Relaxed structures: amorphous SiO2/HfO2 with an oxide layer of 50% Eu and 50% Sr

Each slab has the added oxide between SiO2 below and HfO2 above. Learned potentials melted, quenched and relaxed it. DFT then relaxed only its middle, for up to 12 steps.

A slab (Eu4Hf24O106Si24Sr4), relaxed in r2SCAN:
162
Lattice="10.5 0 0 0 10.5 0 0 0 29" pbc="T T F"
O 4.412 6.795 5.208
O 7.144 5.593 5.309
O 6.762 8.245 5.347
O 9.366 8.758 5.356
O 7.743 0.365 5.541
O 1.712 7.989 5.538
O 1.966 5.513 5.743
Si 6.051 6.814 5.723
O 9.973 4.476 5.79
Si 2.872 6.86 5.928
Si 7.913 9.271 5.936
O 7.751 3.126 6.086
Si 8.308 4.665 6.112
O 5.55 1.588 6.217
Si 0.274 8.526 6.175
Si 7.18 1.645 6.416
Si 0.908 4.649 6.649
O 0.64 10.018 6.667
O 3.124 0.401 6.768
O 1.903 3.441 7.172
Si 4.538 0.977 7.335
O 5.881 6.712 7.334
O 10.245 7.582 7.375
O 8.402 5.485 7.51
O 3.268 7.054 7.506
Si 1.796 0.036 7.638
O 7.734 9.245 7.585
O 4.245 4.676 7.71
O 7.498 1.3 7.994
O 0.429 5.288 8.082
Si 4.544 6.226 8.092
Si 3.195 3.532 8.184
Si 9.655 6.299 8.16
O 5.365 10.351 8.185
O 4.045 2.17 8.293
O 1.057 1.199 8.532
Si 6.973 10.341 8.543
O 2.264 9.379 8.683
O 9.096 6.787 9.57
O 2.389 3.32 9.664
O 4.708 6.324 9.693
Si 1.452 1.968 9.906
O 7.701 10.219 9.971
Si 2.39 9.668 10.303
O 7.102 5.745 10.635
O 2.269 0.76 10.656
O 0.091 2.2 10.752
O 9.131 4.372 10.841
Si 5.773 6.618 10.946
O 6.089 8.23 10.869
Si 8.802 5.965 10.991
O 7.849 2.171 11.096
O 1.265 8.803 11.095
O 3.749 9.244 11.053
O 5.782 0.477 11.334
Si 7.436 0.599 11.309
O 10.49 6.334 11.42
Si 9.305 2.937 11.47
Si 5.266 9.415 11.613
Sr 5.572 3.703 12.023
Si 0.679 7.611 12.015
O 5.161 6.056 12.329
O 8.355 6.406 12.61
O 8.089 0.06 12.654
O 9.508 2.8 13.048
O 10.061 8.414 12.968
O 1.823 7.087 13.082
O 5.339 9.228 13.186
Eu 10.338 0.666 13.577
Si 9.109 7.287 13.735
O 2.007 0.891 13.751
Sr 3.03 9.232 13.902
O 4.937 3.319 14.297
Si 1.43 6.303 14.528
O 1.7 4.73 14.614
O 10.24 6.445 14.62
Eu 6.999 9.977 14.682
O 8.015 7.744 14.844
Sr 5.639 6.399 15.042
Eu 2.429 2.577 15.206
O 9.363 9.938 15.187
Sr 9.56 4.014 15.31
O 0.11 1.822 15.453
O 5.111 0.742 15.604
O 7.717 1.644 15.567
O 2.143 7.327 15.561
O 5.227 8.679 15.74
Hf 5.969 2.701 15.83
O 7.07 4.424 16.042
O 2.91 9.845 16.283
Si 4.525 9.947 16.43
Hf 9.275 0.984 16.686
Hf 9.033 8.314 16.786
O 7.618 9.72 16.95
O 1.841 3.121 17.225
O 4.763 3.028 17.321
Hf 1.85 8.411 17.379
O 10.488 9.782 17.382
O 8.379 6.502 17.485
O 0.242 7.184 17.508
O 9.57 2.918 17.588
O 5.51 6.204 17.667
Hf 7.093 5.055 18
O 4.856 10.113 18.012
O 3.073 7.468 18.492
O 7.056 2.998 18.604
O 8.763 0.785 18.888
O 2.008 9.919 18.892
O 8.831 8.491 18.985
Hf 1.831 3.295 19.083
Eu 6.956 9.812 19.062
Hf 9.814 6.557 19.249
Hf 5.012 3.023 19.292
O 3.427 4.513 19.323
Hf 4.466 6.421 19.342
Hf 8.942 2.872 19.4
Hf 10.443 10.041 19.402
O 3.257 1.82 19.453
O 8.561 4.919 19.456
Hf 3.736 10.452 19.61
O 0.574 4.773 19.795
O 0.5 1.543 19.873
O 5.861 4.856 19.876
O 5.569 8.203 19.931
O 5.68 1.129 19.957
O 0.549 8.156 19.974
O 4.472 3.034 21.528
O 9.726 3.033 21.504
O 4.472 6.533 21.527
O 9.725 6.532 21.504
O 4.471 10.033 21.528
O 9.725 10.032 21.504
O 1.754 3.026 21.713
O 6.999 3.035 21.711
O 1.753 6.528 21.71
O 6.999 6.533 21.712
O 1.754 10.029 21.713
O 6.997 10.034 21.714
Hf 0.64 1.278 21.992
Hf 5.884 1.284 22.009
Hf 0.64 4.777 21.989
Hf 5.884 4.783 22.01
Hf 0.639 8.278 21.989
Hf 5.884 8.282 22.009
Hf 3.22 3.027 23.111
Hf 8.476 3.032 23.091
Hf 3.219 6.527 23.109
Hf 8.476 6.531 23.091
Hf 3.22 10.027 23.111
Hf 8.475 10.032 23.091
O 2.071 1.277 23.532
O 4.515 1.281 23.483
O 7.328 1.285 23.526
O 9.767 1.282 23.459
O 2.072 4.777 23.527
O 4.515 4.781 23.485
O 7.33 4.784 23.527
O 9.77 4.779 23.46
O 2.072 8.277 23.527
O 4.515 8.279 23.484
O 7.33 8.282 23.526
O 9.769 8.283 23.458

A slab (Eu4Hf24O106Si24Sr4), relaxed in r2SCAN:
162
Lattice="10.5 0 0 0 10.5 0 0 0 29" pbc="T T F"
O 4.008 6.889 5.196
O 0.987 2.714 5.334
O 1.86 5.415 5.322
O 1.375 8.033 5.38
O 0.278 0.039 5.526
O 5.607 4.732 5.566
O 6.736 7.254 5.581
O 9.162 8.438 5.734
Si 2.464 6.873 5.793
O 5.872 1.86 5.917
Si 5.41 6.345 5.89
Si 0.933 4.253 5.955
Si 0.179 8.973 6.033
O 9.908 4.815 6.061
Si 1.073 1.298 6.186
O 6.916 9.828 6.179
O 2.594 0.757 6.407
Si 6.163 3.413 6.383
O 7.766 3.491 6.402
Si 7.649 8.38 6.372
Si 6.219 0.589 6.914
Si 8.824 4.387 7.201
O 2.664 7.051 7.413
O 1.383 4.031 7.485
O 5.21 6.527 7.489
O 4.829 0.07 7.61
O 0.377 8.959 7.631
O 0.527 1.597 7.715
Si 3.307 0.58 7.862
O 5.564 3.476 7.884
O 8.032 5.595 7.881
O 7.292 1.156 8.026
O 7.77 8.082 7.982
Si 3.836 6.4 8.34
O 9.531 3.603 8.442
O 3.392 2.081 8.484
Si 0.557 3.048 8.464
O 3.46 4.846 8.462
Si 4.21 3.451 8.748
O 2.446 10.055 8.824
Si 8.131 6.831 8.941
Si 1.069 9.249 9.078
Si 6.877 0.663 9.623
O 9.608 6.58 9.605
O 4.35 7.235 9.675
O 1.391 7.813 9.764
O 6.197 9.609 9.824
O 1.136 2.856 9.93
O 6.95 6.975 10.041
O 0.205 10.079 10.144
O 8.401 0.71 10.201
O 6.149 1.896 10.312
Si 5.734 8.091 10.334
O 3.773 3.651 10.418
O 1.574 5.295 10.355
Si 0.553 6.59 10.401
Si 2.131 3.79 10.827
Sr 8.238 3.136 11.066
Si 9.57 0.142 11.175
O 5.36 7.998 11.88
O 10.055 1.458 12.007
O 0.245 6.732 11.955
Sr 4.374 5.665 12.063
O 8.916 9.487 12.058
O 2.043 3.451 12.365
O 8.16 5.071 12.467
O 2.724 7.084 13.084
Si 1.162 6.769 13.306
Eu 0.982 1.886 13.733
O 6.166 4.573 13.928
Si 7.579 5.534 13.861
Eu 8.811 8.786 14.03
O 0.4 8.01 14.058
Sr 4.642 8.378 14.12
O 0.898 5.452 14.21
O 7.067 7.084 14.199
O 10.224 0.116 14.583
O 4.397 2.703 14.818
O 2.511 0.386 14.856
Si 5.209 4.059 15.144
O 4.137 5.317 15.185
O 8.538 5.276 15.19
O 0.145 2.634 15.674
Eu 1.357 8.991 15.732
O 5.131 10.246 15.775
Hf 10.427 5.356 15.933
O 7.926 9.912 15.865
Hf 3.844 1.237 15.986
O 3.024 7.433 16.218
Hf 9.559 0.888 16.295
O 6.052 3.892 16.492
Si 3.24 5.848 16.482
O 0.044 7.133 16.683
O 1.944 4.876 16.789
Sr 6.778 6.411 16.926
O 10.463 9.819 17.137
Hf 6.569 10.374 17.2
O 7.764 1.608 17.288
O 2.656 1.863 17.5
O 10.038 4.472 17.74
O 4.314 5.582 17.703
O 5.172 1.388 17.867
O 10.369 1.626 18.036
Hf 1.086 3.185 18.038
O 5.742 8.585 18.031
Hf 6.626 3.089 18.322
O 7.36 4.902 18.606
O 8.236 7.401 18.714
Eu 10.307 8.207 18.819
O 7.849 10.133 19.019
O 2.999 10.222 19.168
Hf 3.725 1.628 19.309
O 2.662 3.516 19.363
Hf 9.182 1.144 19.535
Hf 9.148 4.759 19.53
O 2.722 6.936 19.464
Hf 3.946 8.549 19.47
Hf 3.724 5.258 19.569
O 8.03 2.809 19.704
Hf 6.964 8.442 19.698
O 5.171 3.163 19.823
O 0.056 3.209 19.95
O 10.382 6.326 20.001
O 5.362 6.842 20.021
O 5.418 9.898 20.106
O 10.433 10.168 20.056
O 3.976 1.372 21.62
O 9.226 1.375 21.609
O 3.976 4.871 21.62
O 9.23 4.877 21.606
O 3.972 8.379 21.621
O 9.226 8.386 21.606
O 1.258 1.376 21.812
O 6.504 1.373 21.814
O 1.258 4.873 21.808
O 6.504 4.876 21.806
O 1.255 8.378 21.813
O 6.502 8.376 21.808
Hf 0.143 3.124 22.091
Hf 5.391 3.124 22.101
Hf 0.145 6.625 22.09
Hf 5.39 6.625 22.101
Hf 0.142 10.128 22.094
Hf 5.387 10.125 22.104
Hf 2.728 1.373 23.206
Hf 7.981 1.374 23.197
Hf 2.727 4.871 23.204
Hf 7.98 4.876 23.191
Hf 2.726 8.375 23.207
Hf 7.979 8.376 23.192
O 1.58 3.125 23.628
O 4.024 3.12 23.576
O 6.835 3.128 23.622
O 9.275 3.127 23.562
O 1.582 6.622 23.622
O 4.025 6.623 23.577
O 6.836 6.627 23.62
O 9.277 6.628 23.559
O 1.58 10.126 23.627
O 4.024 10.124 23.582
O 6.834 10.123 23.625
O 9.275 10.128 23.569

A slab (Eu4Hf24O106Si24Sr4), relaxed in r2SCAN:
162
Lattice="10.5 0 0 0 10.5 0 0 0 29" pbc="T T F"
O 7.545 0.778 5.134
O 10.329 0.141 5.25
O 1.851 8.677 5.362
O 4.796 1.503 5.478
O 2.276 0.732 5.628
O 6.737 3.185 5.646
O 2.401 5.958 5.58
Si 8.825 0.057 5.863
Si 6.364 1.635 5.891
O 4.416 7.71 5.863
O 8.548 8.969 5.857
Si 2.773 7.508 6.015
Si 1.202 10.078 5.955
O 2.776 3.269 6.138
O 6.147 5.694 6.058
Si 3.366 1.736 6.245
Si 2.027 4.667 6.548
O 0.393 4.509 6.594
Si 6.69 4.343 6.758
O 9.346 6.672 6.799
Si 5.548 6.995 6.819
Si 8.456 7.984 7.123
O 8.212 4.478 7.301
O 6.854 7.806 7.331
O 8.913 0.657 7.395
Si 9.656 5.201 7.41
O 6.475 1.238 7.473
O 0.888 9.844 7.546
O 2.497 7.604 7.615
O 3.584 1.217 7.76
O 5.593 3.934 7.901
O 2.55 5.073 8.036
O 4.798 6.534 8.18
O 9.142 8.653 8.428
Si 7.773 1.135 8.457
Si 3.217 6.475 8.526
Si 0.05 9.358 8.848
O 10.115 5.268 8.957
O 7.715 2.615 9.14
Si 3.633 1.831 9.32
Si 6.217 3.274 9.325
O 7.496 0.016 9.526
O 5.174 2.119 9.736
O 2.945 3.27 9.715
O 10.307 0.117 9.837
O 0.939 8.297 9.777
O 3.131 6.1 10.114
O 2.968 0.732 10.303
O 6.359 4.363 10.527
Si 2.584 4.569 10.641
Si 10.076 5.154 10.566
O 1.006 4.507 10.895
Sr 5.598 7.068 11.116
Si 7.356 10.165 11.118
O 8.88 4.299 11.172
O 9.963 6.637 11.197
Si 0.603 7.801 11.315
O 7.474 8.59 11.258
Si 10.171 0.087 11.473
O 6.022 0.306 11.689
O 8.66 0.492 11.846
Si 2.58 0.723 11.894
Si 7.414 4.429 11.875
O 10.303 9.048 11.993
O 0.962 0.892 12.05
O 3.262 4.512 12.093
O 1.699 7.328 12.372
O 3.168 9.882 12.544
O 3.314 1.989 12.633
O 7.055 5.815 12.578
O 7.211 3.294 12.966
O 5.245 8.149 13.082
Eu 5.708 1.751 13.24
Si 3.153 3.501 13.383
Sr 8.321 7.713 13.391
Si 4.229 9.207 13.635
O 4.574 3.662 14.093
O 1.874 3.537 14.311
Hf 1.366 7.517 14.424
O 4.905 10.484 14.414
O 10.232 6.388 14.636
O 3.259 8.445 14.721
O 0.42 9.115 14.843
Eu 6.359 4.558 15.162
O 6.373 2.066 15.442
O 8.244 9.052 15.424
O 9.112 3.734 15.648
O 7.676 6.326 15.675
O 9.791 1.188 15.964
Eu 0.973 2.724 16.123
O 1.981 6.801 16.17
Hf 9.583 5.549 16.287
O 4.859 5.769 16.327
Hf 5.271 0.417 16.381
O 5.486 8.783 16.354
Hf 9.896 9.791 16.365
O 3.353 1.26 16.512
Hf 3.855 7.403 16.454
Hf 8.072 2.222 16.622
Hf 7.331 7.981 16.819
O 7.071 0.58 17.372
O 7.135 3.819 17.501
O 0.532 4.494 17.461
O 1.151 9.839 17.515
O 9.007 6.692 17.853
O 8.634 9.159 17.96
Hf 2.562 0.496 18.227
O 4.537 10.377 18.204
O 3.545 7.56 18.434
O 9.056 2.108 18.463
O 1.642 2.226 18.468
O 6.198 7.507 18.627
Sr 4.685 5.135 18.771
Hf 8.047 0.326 19.283
Sr 1.071 8.116 19.276
Hf 0.975 3.861 19.378
Hf 7.841 3.485 19.47
Hf 4.73 8.873 19.479
O 6.847 1.908 19.799
Eu 7.974 7.075 19.797
O 2.556 4.82 19.888
O 2.855 9.831 19.941
O 9.683 4.643 19.982
O 6.668 5.063 20.02
O 6.486 9.713 20.03
O 9.724 10.059 20.068
O 1.085 3.371 21.634
O 4.586 3.371 21.631
O 8.089 3.373 21.629
O 1.078 8.622 21.626
O 4.587 8.621 21.626
O 8.097 8.623 21.626
O 1.085 0.649 21.821
O 4.587 0.646 21.822
O 8.088 0.649 21.818
O 1.084 5.897 21.822
O 4.585 5.896 21.823
O 8.086 5.899 21.818
Hf 2.833 4.782 22.116
Hf 6.336 4.782 22.113
Hf 9.834 4.78 22.114
Hf 2.834 10.035 22.11
Hf 6.339 10.034 22.108
Hf 9.836 10.03 22.111
Hf 1.085 2.115 23.216
Hf 4.587 2.118 23.213
Hf 8.088 2.116 23.211
Hf 1.083 7.369 23.21
Hf 4.586 7.368 23.21
Hf 8.088 7.368 23.209
O 2.836 0.969 23.637
O 6.337 0.969 23.636
O 9.836 0.965 23.639
O 2.836 3.411 23.589
O 6.338 3.41 23.584
O 9.832 3.408 23.587
O 2.834 6.222 23.638
O 6.336 6.22 23.637
O 9.833 6.217 23.638
O 2.832 8.661 23.578
O 6.339 8.661 23.578
O 9.837 8.66 23.589

A slab (Eu4Hf24O106Si24Sr4), relaxed in r2SCAN:
162
Lattice="10.5 0 0 0 10.5 0 0 0 29" pbc="T T F"
O 3.939 5.173 5.186
O 6.318 6.711 5.163
O 8.316 8.392 5.342
O 1.421 1.264 5.417
O 9.181 1.003 5.484
O 1.202 4.577 5.482
O 3.978 0.631 5.618
O 0.269 9.429 5.618
O 8.992 4.563 5.68
O 10.44 6.802 5.69
O 5.67 9.144 5.65
O 6.534 1.057 5.842
Si 5.37 5.598 5.855
Si 6.825 8.054 5.925
Si 0.126 0.5 6.001
O 6.305 4.277 6.012
Si 9.786 8.22 6.048
Si 2.709 4.539 6.074
Si 10.389 5.257 6.162
Si 5.329 0.082 6.293
Si 2.78 1.459 6.286
O 3.137 3.019 6.371
Si 7.97 1.132 6.565
Si 7.769 4.099 6.67
O 8.038 2.604 7.2
O 4.993 6.322 7.256
O 2.613 5.385 7.458
O 0.086 0.824 7.613
O 7.034 8.044 7.554
O 9.595 8.329 7.664
O 8.042 10.459 7.677
O 2.591 0.856 7.787
O 10.423 5.112 7.797
O 5.168 0.045 7.916
O 7.86 4.992 8.02
Si 8.206 8.943 8.242
Si 3.793 6.082 8.299
Si 1.27 0.757 8.714
O 3.191 7.55 8.653
Si 9.235 4.966 8.889
O 1.237 9.609 9.06
O 4.289 5.148 9.512
Si 4.957 10.248 9.51
Si 2.408 8.622 9.57
O 9.249 3.687 9.889
O 9.295 6.241 9.9
O 8.388 9.177 9.862
O 0.932 1.613 10.002
O 5.903 8.996 10.006
O 3.511 9.732 10.017
O 5.265 1.112 10.329
O 6.756 4.387 10.391
Si 5.247 4.861 10.825
O 1.813 7.684 10.765
Si 7.197 8.816 10.953
Si 8.071 3.729 11.084
Eu 9.72 0.858 11.307
O 4.72 3.481 11.514
Si 8.907 6.39 11.475
O 7.646 7.395 11.568
Si 4.73 1.875 11.689
O 8.073 2.307 11.742
O 5.171 6.128 11.759
O 3.196 1.579 11.988
O 0.284 9.494 12.002
Sr 1.74 3.474 12.098
O 8.571 4.934 12.118
Si 0.892 8.011 12.067
O 7.123 9.849 12.188
O 10.213 6.915 12.271
O 0.419 1.575 12.92
O 5.611 1.328 12.963
O 4.503 9.408 13.005
Eu 2.238 10.461 13.092
O 3.025 5.067 13.341
O 1.904 8.05 13.326
Si 5.876 10.238 13.255
Eu 4.076 7.036 13.415
O 6.418 9.923 14.741
O 1.387 3.757 14.847
O 5.834 6.888 14.769
Si 2.732 4.65 14.896
O 1.882 0.207 15.163
Eu 0.098 1.877 15.167
Sr 6.671 4.558 15.354
Sr 0.593 8.418 15.434
O 3.95 3.718 15.514
O 2.876 6.129 15.673
O 9.492 10.339 15.671
Hf 6.691 8.273 15.826
O 8.731 3.086 15.897
O 8.399 7.265 15.933
Sr 3.559 10.472 17.018
O 5.109 8.158 17.218
O 5.273 1.888 17.331
O 2.312 8.312 17.251
O 5.109 5.191 17.449
O 10.384 1.618 17.499
Hf 3.956 3.4 17.512
O 7.72 5.036 17.505
O 10.21 5.137 17.578
Hf 3.494 6.694 17.627
Hf 9.13 10.344 17.556
O 10.137 8.474 17.651
O 7.438 9.157 17.679
Hf 8.935 3.283 17.819
Hf 8.938 6.71 17.799
O 2.531 2.121 17.964
O 2.581 4.819 18.013
O 7.925 1.347 18.124
Hf 6.23 1.737 19.049
Hf 6.339 5.133 19.046
Hf 6.077 8.491 19.036
Hf 1.16 8.572 19.014
Hf 1.089 1.425 19.096
Hf 0.984 5.2 19.11
O 7.432 6.924 19.146
O 2.203 10.258 19.087
O 7.456 3.425 19.308
O 2.225 6.871 19.274
O 5.319 10.355 19.446
O 10.481 3.336 19.498
O 4.912 3.406 19.486
O 4.888 6.853 19.497
O 10.166 10.339 19.485
O 10.197 6.806 19.556
O 0.912 1.591 21.172
O 6.163 1.592 21.174
O 0.913 5.101 21.169
O 6.163 5.097 21.173
O 0.914 8.598 21.171
O 6.163 8.598 21.173
O 3.635 1.601 21.367
O 8.885 1.602 21.367
O 3.636 5.101 21.368
O 8.884 5.101 21.366
O 3.635 8.6 21.366
O 8.887 8.599 21.366
Hf 4.75 3.351 21.66
Hf 9.998 3.352 21.656
Hf 4.75 6.852 21.657
Hf 10.001 6.851 21.654
Hf 4.751 10.351 21.656
Hf 10.001 10.351 21.654
Hf 2.165 1.598 22.756
Hf 7.415 1.598 22.758
Hf 2.164 5.1 22.755
Hf 7.415 5.1 22.758
Hf 2.165 8.599 22.756
Hf 7.417 8.599 22.757
O 6.122 3.35 23.131
O 0.872 3.352 23.125
O 0.871 6.852 23.128
O 6.122 6.854 23.129
O 0.872 10.35 23.128
O 6.123 10.351 23.129
O 3.313 3.35 23.183
O 8.563 3.352 23.183
O 3.313 6.85 23.181
O 8.564 6.848 23.182
O 3.312 10.35 23.18
O 8.563 10.349 23.18

A slab (Eu4Hf24O106Si24Sr4), relaxed in r2SCAN:
162
Lattice="10.5 0 0 0 10.5 0 0 0 29" pbc="T T F"
O 1.486 5.811 5.027
O 1.448 0.438 5.321
O 2.027 2.975 5.283
O 0.643 8.482 5.383
O 9.312 0.175 5.702
O 3.98 1.221 5.698
Si 1.259 4.335 5.74
O 10.128 4.132 5.78
O 6.756 0.891 5.864
Si 1.515 7.2 5.936
O 5.111 9.277 5.945
Si 0.287 9.986 5.943
Si 2.407 1.551 6.017
O 3.102 7.544 6.15
Si 5.26 0.381 6.269
Si 8.188 0.898 6.676
Si 4.492 8.036 6.828
O 8.543 2.497 7.003
Si 9.067 4.085 7.035
O 7.865 5.227 6.957
O 5.612 6.841 7.024
O 1.867 4.511 7.244
O 0.76 6.857 7.342
O 2.063 1.444 7.647
O 0.387 9.993 7.566
Si 6.961 6.324 7.822
O 5.217 0.581 7.87
O 8.077 10.421 8.021
Si 0.943 5.465 8.163
O 10.018 4.666 8.286
O 7.754 7.709 8.255
O 4.125 8.691 8.285
Si 0.948 0.635 8.567
O 6.494 5.299 9.037
Si 7.748 9.164 8.991
Si 4.861 9.972 8.978
O 10.438 1.854 9.05
Sr 3.557 3.386 9.437
O 1.838 5.581 9.492
O 6.256 9.4 9.569
O 8.227 3.226 9.708
O 1.569 10.411 9.839
O 4.035 0.229 10.109
O 8.874 9.049 10.107
Si 7.034 4.234 10.187
Si 9.644 2.582 10.305
O 5.738 3.34 10.669
Si 2.639 0.574 10.943
O 2.376 2.166 10.95
Si 2.326 5.974 11.037
O 10.36 3.822 11.081
O 3.039 7.366 11.236
O 9.42 1.4 11.374
O 7.439 5.107 11.434
O 3.235 4.734 11.554
Si 8.683 8.878 11.73
O 0.969 6.027 11.944
O 7.878 7.5 11.998
O 7.649 10.091 12.117
Si 5.743 2.722 12.295
O 7.271 2.244 12.408
O 2.42 10.466 12.384
Si 8.306 1.013 12.493
O 4.597 1.649 12.465
Si 0.133 4.693 12.452
O 10.06 8.938 12.459
Si 7.929 6.039 12.676
Eu 1.659 8.493 12.835
Sr 4.774 6.424 13.014
O 9.343 5.401 13.084
Eu 2.967 3.029 13.188
O 5.356 3.89 13.356
O 0.888 3.892 13.606
O 6.911 5.988 13.872
O 8.898 0.897 13.974
O 3.482 7.959 14.159
O 0.981 8.477 15.009
O 6.902 2.226 15.203
Hf 6.612 4.327 15.308
Si 8.266 1.371 15.423
O 3.31 3.455 15.519
O 4.954 5.517 15.63
O 8.341 5.068 15.744
Hf 2.691 8.075 15.902
O 9.493 2.187 16.048
Eu 10.256 4.202 16.208
O 2.434 6.005 16.208
Sr 4.646 1.301 16.31
Si 3.628 4.856 16.311
O 8.024 10.469 16.265
Eu 10.325 9.712 16.438
O 3.005 9.935 16.45
O 6.359 3.867 17.257
O 1.188 8.137 17.787
O 0.796 0.488 17.897
Sr 7.582 6.427 17.928
O 9.072 8.544 17.943
O 3.691 4.806 17.962
O 0.849 4.904 18.015
O 3.614 7.923 18.113
O 8.909 4.31 18.165
O 3.457 1.161 18.331
O 6.233 1.018 18.407
Hf 7.7 10.037 18.394
O 8.821 1.262 18.469
Hf 2.13 6.35 18.484
Hf 2.44 9.926 18.48
Hf 7.553 2.848 18.615
O 6.296 8.696 18.681
O 5.878 6.18 19.562
Hf 10.38 1.104 19.732
Hf 10.169 4.57 19.736
Hf 4.843 7.899 19.727
Hf 4.703 1.378 19.795
O 0.685 2.848 19.812
Hf 4.694 4.595 19.766
Hf 10.12 8.125 19.769
O 5.992 3.072 19.863
O 0.815 6.496 19.959
O 0.95 9.768 20.028
O 8.821 6.505 20.121
O 3.834 9.85 20.124
O 3.41 6.305 20.184
O 8.704 9.827 20.187
O 3.529 2.946 20.286
O 8.653 3.058 20.305
O 9.913 1.159 21.848
O 4.666 1.149 21.86
O 4.67 4.652 21.857
O 9.915 4.656 21.851
O 4.67 8.144 21.863
O 9.917 8.153 21.852
O 2.139 1.144 22.044
O 2.14 4.644 22.046
O 7.385 1.159 22.052
O 7.388 4.661 22.056
O 2.144 8.143 22.051
O 7.388 8.156 22.055
Hf 3.256 2.896 22.337
Hf 8.501 2.908 22.336
Hf 3.258 6.392 22.341
Hf 8.503 6.407 22.341
Hf 3.256 9.895 22.342
Hf 8.501 9.908 22.335
Hf 0.666 1.146 23.432
Hf 5.917 1.154 23.445
Hf 0.667 4.644 23.435
Hf 5.917 4.654 23.447
Hf 0.668 8.145 23.436
Hf 5.919 8.151 23.45
O 4.623 2.903 23.814
O 9.873 2.904 23.808
O 4.62 6.396 23.823
O 9.871 6.402 23.814
O 4.62 9.901 23.821
O 9.87 9.908 23.806
O 1.815 2.893 23.858
O 7.066 2.905 23.867
O 1.812 6.391 23.86
O 7.065 6.408 23.873
O 1.811 9.894 23.859
O 7.063 9.905 23.864

A slab (Eu4Hf24O106Si24Sr4), relaxed in r2SCAN:
162
Lattice="10.5 0 0 0 10.5 0 0 0 29" pbc="T T F"
O 3.78 10.468 5.145
O 1.109 0.936 5.223
O 9.047 0.356 5.434
O 6.567 9.819 5.403
O 8.426 7.992 5.562
Si 2.573 0.771 5.904
Si 8.095 9.594 5.936
Si 10.237 1.318 6.058
O 10.096 2.97 6.069
O 6.473 6.124 6.06
Si 5.128 10.182 6.069
O 3.135 2.263 6.243
O 8.878 5.301 6.307
Si 7.968 6.648 6.417
O 5.051 3.951 6.588
O 5.435 1.147 6.75
Si 4.541 2.48 7.039
Si 9.962 4.317 7.031
O 4.681 8.892 6.954
Si 5.628 5.337 7.211
O 0.673 5.413 7.31
O 2.347 10.496 7.34
O 8.275 9.634 7.548
O 10.433 0.871 7.613
O 2.32 7.533 7.729
O 4.578 6.407 7.819
O 7.896 7.128 7.987
Si 3.906 7.888 7.967
Si 0.96 6.769 8.204
O 10.276 7.886 8.192
Si 1.273 0.52 8.444
O 6.603 4.826 8.409
O 9.624 3.639 8.477
Si 8.754 8.41 8.5
O 4.354 2.448 8.645
O 1.867 1.849 9.158
O 4.242 8.5 9.442
O 2.544 4.332 9.483
Si 3.073 2.822 9.584
O 0.787 10.07 9.675
O 1.065 6.384 9.797
Si 9.264 3.006 9.937
O 7.651 3.116 9.976
Si 6.693 4.391 9.954
O 9.532 1.414 10.119
O 8.472 8.444 10.069
O 5.176 4.105 10.4
Si 2.29 5.552 10.543
O 3.632 6.401 10.676
Si 0.001 0.373 10.881
Si 3.997 7.961 10.988
O 9.996 3.798 11.115
O 3.357 2.63 11.232
O 7.218 5.253 11.311
O 6.873 10.121 11.346
O 5.826 1.833 11.447
Si 8.133 9.18 11.46
Si 4.895 3.088 11.625
O 2.837 8.769 11.692
O 9.563 9.885 11.818
O 1.012 1.059 11.887
Sr 9.878 6.07 11.897
O 5.35 7.874 11.927
O 1.734 5.193 11.988
Si 6.221 0.643 12.471
O 7.878 8.077 12.642
Eu 1.147 3.163 12.742
O 5.408 3.911 12.935
Si 6.77 4.827 12.881
Eu 2.674 10.482 13.086
O 4.865 0.177 13.181
Si 6.302 7.756 13.243
O 7.292 0.966 13.595
O 8.065 4.147 13.569
O 6.424 6.178 13.672
O 2.51 2.07 13.987
O 10.478 4.995 14.162
Sr 9.275 0.076 14.481
O 10.097 2.499 14.49
O 1.089 9.884 14.513
Si 9.309 3.928 14.637
O 5.99 8.521 14.591
Sr 5.775 0.373 15.574
O 2.603 7.416 15.569
Eu 1.592 1.791 15.963
Eu 1.354 5.725 16.001
O 8.833 4.202 16.148
Hf 1.536 8.998 16.214
O 3.104 10.491 16.237
O 2.638 3.898 16.291
O 8.04 0.292 16.47
Sr 4.854 7.295 16.456
O 10.414 7.637 16.531
O 0.38 10.467 17.135
O 5.314 5.171 17.679
O 5.166 9.403 17.739
O 5.042 1.934 17.835
O 10.46 2.331 17.825
O 0.067 5.447 17.891
Hf 9.055 0.567 18.046
O 2.605 1.969 17.987
Hf 3.7 3.876 17.975
Hf 9.189 3.88 18.098
Hf 9.271 7.202 18.148
Hf 3.595 0.165 18.247
O 2.709 5.769 18.159
O 2.329 8.854 18.207
O 7.225 7.574 18.326
O 7.907 2.463 18.54
O 9.452 9.072 18.68
O 8.178 5.405 18.961
O 7.433 0.16 19.324
Hf 6.237 5.686 19.342
Hf 6.259 9.052 19.342
Hf 6.226 1.9 19.417
Hf 1.234 2.096 19.486
Hf 1.313 5.43 19.496
Hf 0.862 9.316 19.469
O 2.476 3.761 19.672
O 2.247 0.319 19.785
O 0.171 7.25 19.819
O 4.968 0.274 19.946
O 10.286 0.563 19.945
O 5.367 3.823 19.89
O 10.399 3.844 19.926
O 5.199 7.323 19.962
O 1.069 2.089 21.573
O 6.322 2.089 21.578
O 1.072 5.585 21.571
O 6.321 5.59 21.579
O 1.071 9.086 21.573
O 6.324 9.086 21.577
O 3.796 2.091 21.775
O 9.042 2.09 21.766
O 3.794 5.592 21.773
O 9.044 5.593 21.766
O 3.794 9.093 21.775
O 9.046 9.09 21.767
Hf 4.91 0.342 22.066
Hf 10.159 0.342 22.055
Hf 4.91 3.843 22.063
Hf 10.158 3.841 22.052
Hf 4.908 7.343 22.065
Hf 10.16 7.341 22.053
Hf 2.323 2.09 23.159
Hf 7.576 2.088 23.16
Hf 2.322 5.588 23.159
Hf 7.577 5.591 23.16
Hf 2.321 9.09 23.16
Hf 7.578 9.087 23.16
O 1.03 0.34 23.528
O 6.284 0.34 23.535
O 1.029 3.841 23.527
O 6.282 3.843 23.536
O 1.028 7.341 23.528
O 6.282 7.345 23.535
O 3.469 0.341 23.59
O 8.725 0.339 23.582
O 3.47 3.841 23.587
O 8.723 3.841 23.579
O 3.468 7.341 23.588
O 8.725 7.339 23.584
